Relaxed structures: Fm-3m SrSe(100) on Fm-3m RbH(100)

8 cells of SrSe(100) on 9 of RbH(100), with [010] along [011]; the film is strained by +1.1% and +1.1% in the plane and −0.1% along its normal. The learned potential PET-MAD placed the film on the substrate, for up to three pairs of terminations. DFT then relaxed up to 6 Å on each side of the interface, with the rest of the substrate held and the rest of the film rigid, and the same atoms of each slab alone.

The interface (63 H, 63 Rb, 48 Se and 48 Sr atoms), relaxed in r2SCAN+rVV10:
222
Lattice="12.6445 0 0 0 12.6445 0 0 0 50.4" pbc="T T F"
Rb -0.001 4.213 6.787
Rb 4.214 4.213 6.787
Rb 8.428 4.213 6.787
Rb -0.001 8.428 6.787
Rb 4.214 8.428 6.787
Rb 8.428 8.428 6.787
Rb -0.001 12.643 6.787
Rb 4.214 12.643 6.787
Rb 8.428 12.643 6.787
H 2.102 2.103 6.861
H 6.317 2.103 6.861
H 10.531 2.103 6.861
H 2.102 6.318 6.861
H 6.317 6.318 6.861
H 10.531 6.318 6.861
H 2.102 10.533 6.861
H 6.317 10.533 6.861
H 10.531 10.533 6.861
H 4.213 0.002 9.753
H 8.427 0.002 9.753
H 12.642 0.002 9.753
Rb 2.117 2.116 9.767
Rb 6.332 2.116 9.767
Rb 10.547 2.116 9.767
H 4.213 4.217 9.753
H 8.427 4.217 9.753
H 12.642 4.217 9.753
Rb 2.117 6.33 9.767
Rb 6.332 6.33 9.767
Rb 10.547 6.33 9.767
H 4.213 8.431 9.753
H 8.427 8.431 9.753
H 12.642 8.431 9.753
Rb 2.117 10.545 9.767
Rb 6.332 10.545 9.767
Rb 10.547 10.545 9.767
Rb 0 0 12.747
Rb 4.215 0 12.747
Rb 8.43 0 12.747
H 2.107 2.107 12.747
H 6.322 2.107 12.747
H 10.537 2.107 12.747
Rb 0 4.215 12.747
Rb 4.215 4.215 12.747
Rb 8.43 4.215 12.747
H 2.107 6.322 12.747
H 6.322 6.322 12.747
H 10.537 6.322 12.747
Rb 0 8.43 12.747
Rb 4.215 8.43 12.747
Rb 8.43 8.43 12.747
H 2.107 10.537 12.747
H 6.322 10.537 12.747
H 10.537 10.537 12.747
H 0 0 15.728
H 4.215 0 15.728
H 8.43 0 15.728
Rb 2.107 2.107 15.728
Rb 6.322 2.107 15.728
Rb 10.537 2.107 15.728
H 0 4.215 15.728
H 4.215 4.215 15.728
H 8.43 4.215 15.728
Rb 2.107 6.322 15.728
Rb 6.322 6.322 15.728
Rb 10.537 6.322 15.728
H 0 8.43 15.728
H 4.215 8.43 15.728
H 8.43 8.43 15.728
Rb 2.107 10.537 15.728
Rb 6.322 10.537 15.728
Rb 10.537 10.537 15.728
Rb 0 0 18.708
Rb 4.215 0 18.708
Rb 8.43 0 18.708
H 2.107 2.107 18.708
H 6.322 2.107 18.708
H 10.537 2.107 18.708
Rb 0 4.215 18.708
Rb 4.215 4.215 18.708
Rb 8.43 4.215 18.708
H 2.107 6.322 18.708
H 6.322 6.322 18.708
H 10.537 6.322 18.708
Rb 0 8.43 18.708
Rb 4.215 8.43 18.708
Rb 8.43 8.43 18.708
H 2.107 10.537 18.708
H 6.322 10.537 18.708
H 10.537 10.537 18.708
Rb 10.555 10.534 21.525
H 0.049 0.024 21.637
H 8.415 0.031 21.642
Rb 2.152 2.13 21.645
H 4.235 4.211 21.557
H 0.041 8.398 21.644
H 8.419 8.401 21.648
Rb 10.561 2.022 21.702
Rb 6.308 2.123 21.657
Rb 2.138 6.276 21.656
Rb 6.315 6.298 21.661
Rb 10.552 6.398 21.745
Rb 2.05 10.534 21.685
Rb 6.423 10.539 21.73
H 8.562 4.197 21.823
H 12.529 4.207 21.791
H 4.227 8.546 21.808
H 4.222 12.514 21.802
H 10.571 10.559 24.145
H 6.29 2.097 24.435
H 2.142 2.159 24.409
H 2.16 6.31 24.424
H 6.352 6.297 24.446
Rb 4.245 4.221 24.6
Rb 0.035 0.014 24.663
Rb 8.477 0.021 24.677
Rb 8.51 4.177 24.749
Rb 12.592 4.233 24.744
Rb 8.481 8.435 24.678
Rb 0.055 8.473 24.665
Rb 4.211 12.586 24.742
Rb 4.244 8.518 24.774
H 10.589 1.826 25.297
H 10.605 6.654 25.298
H 1.861 10.566 25.31
H 6.689 10.55 25.303
Sr 10.635 1.157 27.927
Sr 10.636 7.347 27.918
Sr 1.217 10.58 27.92
Sr 7.398 10.575 27.92
Se 10.627 10.577 27.852
Se 1.183 1.124 27.982
Se 7.447 1.132 27.994
Se 10.636 4.253 28.027
Se 1.184 7.39 27.991
Se 7.442 7.392 28.004
Se 4.304 10.576 28.025
Se 4.316 4.256 28.099
Sr 4.322 1.135 28.243
Sr 1.187 4.256 28.24
Sr 7.438 4.263 28.26
Sr 4.318 7.376 28.257
Sr 10.637 10.576 31.037
Sr 1.117 1.06 31.129
Sr 7.514 1.057 31.13
Se 10.638 1.098 31.107
Sr 10.64 4.257 31.142
Se 10.636 7.414 31.103
Sr 1.117 7.453 31.13
Sr 7.513 7.458 31.134
Se 1.152 10.579 31.108
Sr 4.311 10.58 31.139
Se 7.47 10.581 31.103
Se 4.315 1.099 31.198
Se 1.159 4.254 31.198
Sr 4.317 4.255 31.206
Se 7.47 4.257 31.206
Se 4.314 7.412 31.205
Se 1.153 1.092 34.258
Sr 4.315 1.092 34.258
Se 7.476 1.092 34.258
Sr 10.637 1.092 34.258
Sr 1.153 4.253 34.258
Se 4.315 4.253 34.258
Sr 7.476 4.253 34.258
Se 10.637 4.253 34.258
Se 1.153 7.415 34.258
Sr 4.315 7.415 34.258
Se 7.476 7.415 34.258
Sr 10.637 7.415 34.258
Sr 1.153 10.576 34.258
Se 4.315 10.576 34.258
Sr 7.476 10.576 34.258
Se 10.637 10.576 34.258
Sr 1.153 1.092 37.38
Se 4.315 1.092 37.38
Sr 7.476 1.092 37.38
Se 10.637 1.092 37.38
Se 1.153 4.253 37.38
Sr 4.315 4.253 37.38
Se 7.476 4.253 37.38
Sr 10.637 4.253 37.38
Sr 1.153 7.415 37.38
Se 4.315 7.415 37.38
Sr 7.476 7.415 37.38
Se 10.637 7.415 37.38
Se 1.153 10.576 37.38
Sr 4.315 10.576 37.38
Se 7.476 10.576 37.38
Sr 10.637 10.576 37.38
Se 1.155 1.095 40.481
Sr 4.321 1.097 40.507
Se 7.477 1.095 40.481
Sr 10.643 1.097 40.507
Sr 1.16 4.259 40.507
Se 4.316 4.257 40.481
Sr 7.482 4.259 40.507
Se 10.638 4.257 40.481
Se 1.155 7.418 40.481
Sr 4.321 7.42 40.507
Se 7.477 7.418 40.481
Sr 10.643 7.42 40.507
Sr 1.16 10.581 40.507
Se 4.316 10.579 40.481
Sr 7.482 10.581 40.507
Se 10.638 10.579 40.481
Sr 1.155 1.096 43.53
Sr 7.477 1.096 43.53
Sr 4.316 4.257 43.53
Sr 10.638 4.257 43.53
Sr 1.155 7.418 43.53
Sr 7.477 7.418 43.53
Sr 4.316 10.579 43.53
Sr 10.638 10.579 43.53
Se 4.315 1.097 43.613
Se 10.637 1.097 43.613
Se 1.154 4.258 43.613
Se 7.476 4.258 43.613
Se 4.315 7.419 43.613
Se 10.637 7.419 43.613
Se 1.154 10.58 43.613
Se 7.476 10.58 43.613

The strained slab of Fm-3m SrSe(100) alone (48 Se and 48 Sr atoms), relaxed in r2SCAN+rVV10:
96
Lattice="12.6445 0 0 0 12.6445 0 0 0 28.8" pbc="T T F"
Se 1.154 1.096 6.607
Se 7.477 1.096 6.607
Se 4.315 4.258 6.607
Se 10.638 4.258 6.607
Se 1.154 7.419 6.607
Se 7.477 7.419 6.607
Se 4.315 10.58 6.607
Se 10.638 10.58 6.607
Sr 4.316 1.095 6.689
Sr 10.638 1.095 6.689
Sr 1.155 4.256 6.689
Sr 7.477 4.256 6.689
Sr 4.316 7.417 6.689
Sr 10.638 7.417 6.689
Sr 1.155 10.579 6.689
Sr 7.477 10.579 6.689
Sr 1.155 1.094 9.712
Se 4.315 1.095 9.738
Sr 7.477 1.094 9.712
Se 10.637 1.095 9.738
Se 1.154 4.256 9.738
Sr 4.316 4.255 9.712
Se 7.476 4.256 9.738
Sr 10.638 4.255 9.712
Sr 1.155 7.417 9.712
Se 4.315 7.417 9.738
Sr 7.477 7.417 9.712
Se 10.637 7.417 9.738
Se 1.154 10.579 9.738
Sr 4.316 10.578 9.712
Se 7.476 10.579 9.738
Sr 10.638 10.578 9.712
Se 1.153 1.092 12.838
Sr 4.315 1.092 12.838
Se 7.476 1.092 12.838
Sr 10.637 1.092 12.838
Sr 1.153 4.253 12.838
Se 4.315 4.253 12.838
Sr 7.476 4.253 12.838
Se 10.637 4.253 12.838
Se 1.153 7.415 12.838
Sr 4.315 7.415 12.838
Se 7.476 7.415 12.838
Sr 10.637 7.415 12.838
Sr 1.153 10.576 12.838
Se 4.315 10.576 12.838
Sr 7.476 10.576 12.838
Se 10.637 10.576 12.838
Sr 1.153 1.092 15.96
Se 4.315 1.092 15.96
Sr 7.476 1.092 15.96
Se 10.637 1.092 15.96
Se 1.153 4.253 15.96
Sr 4.315 4.253 15.96
Se 7.476 4.253 15.96
Sr 10.637 4.253 15.96
Sr 1.153 7.415 15.96
Se 4.315 7.415 15.96
Sr 7.476 7.415 15.96
Se 10.637 7.415 15.96
Se 1.153 10.576 15.96
Sr 4.315 10.576 15.96
Se 7.476 10.576 15.96
Sr 10.637 10.576 15.96
Se 1.155 1.095 19.062
Sr 4.321 1.097 19.087
Se 7.477 1.095 19.062
Sr 10.643 1.097 19.087
Sr 1.16 4.259 19.087
Se 4.316 4.257 19.062
Sr 7.482 4.259 19.087
Se 10.638 4.257 19.062
Se 1.155 7.418 19.062
Sr 4.321 7.42 19.087
Se 7.477 7.418 19.062
Sr 10.643 7.42 19.087
Sr 1.16 10.581 19.087
Se 4.316 10.579 19.062
Sr 7.482 10.581 19.087
Se 10.638 10.579 19.062
Sr 1.155 1.096 22.111
Sr 7.477 1.096 22.111
Sr 4.316 4.257 22.111
Sr 10.638 4.257 22.111
Sr 1.155 7.418 22.111
Sr 7.477 7.418 22.111
Sr 4.316 10.579 22.111
Sr 10.638 10.579 22.111
Se 4.315 1.097 22.193
Se 10.637 1.097 22.193
Se 1.154 4.258 22.193
Se 7.476 4.258 22.193
Se 4.315 7.419 22.193
Se 10.637 7.419 22.193
Se 1.154 10.58 22.193
Se 7.476 10.58 22.193
